Relaxed point defects in Au2ZrIn (Fm-3m)

Each is one defect in a periodic cell, named by the atoms that it adds and removes. Nearby atoms may have rearranged, and its site needn't be the most stable one. Unless it was free, the lattice is the bulk crystal's, which may come from another functional.

One Zr vacancy (Au24In12Zr11), relaxed in PBEsol:
47
Lattice="0 6.7185 -6.7185 0 -6.7185 -6.7185 -10.0777 0 10.0777" pbc="T T T"
In -0.001 0 -10.262
Zr -3.337 0 -10.029
Au -1.627 -1.703 -8.408
Au -1.627 1.703 -8.408
In 0 -3.547 -6.718
Zr -3.373 -3.316 -6.719
In -3.322 0 -6.7
Zr 0 0 -6.718
Zr -3.373 3.316 -6.719
In 0 3.547 -6.718
Au -1.617 -1.726 -5.054
Au -1.617 1.726 -5.054
Au -1.764 -4.961 -4.969
Au -5.105 -1.586 -4.983
Au -5.105 1.586 -4.983
Au -1.764 4.961 -4.969
Zr 0 -3.359 -3.359
In -3.459 -3.333 -3.361
Zr -3.276 0 -3.403
In -3.459 3.333 -3.361
Zr 0 3.359 -3.359
In -6.942 0 -3.338
Au -5.039 -5.072 -1.68
Au -1.744 -1.772 -1.728
Au -5.039 -1.537 -1.68
Au -5.039 1.537 -1.68
Au -1.744 1.772 -1.728
Au -5.039 5.072 -1.68
Au -8.334 -1.772 -1.631
Au -8.334 1.772 -1.631
In -6.619 -3.333 0.001
Zr -6.802 0 0.044
In -3.136 0 -0.021
In -6.619 3.333 0.001
Au -8.314 -4.961 1.61
Au -4.973 -1.586 1.624
Au -4.973 1.586 1.624
Au -8.314 4.961 1.61
Au -8.46 -1.726 1.695
Au -8.46 1.726 1.695
In -6.756 0 3.341
Zr -6.705 -3.316 3.36
Zr -6.705 3.316 3.36
Au -8.45 -1.703 5.049
Au -8.45 1.703 5.049
Zr -6.741 0 6.67
In -10.077 0 6.903
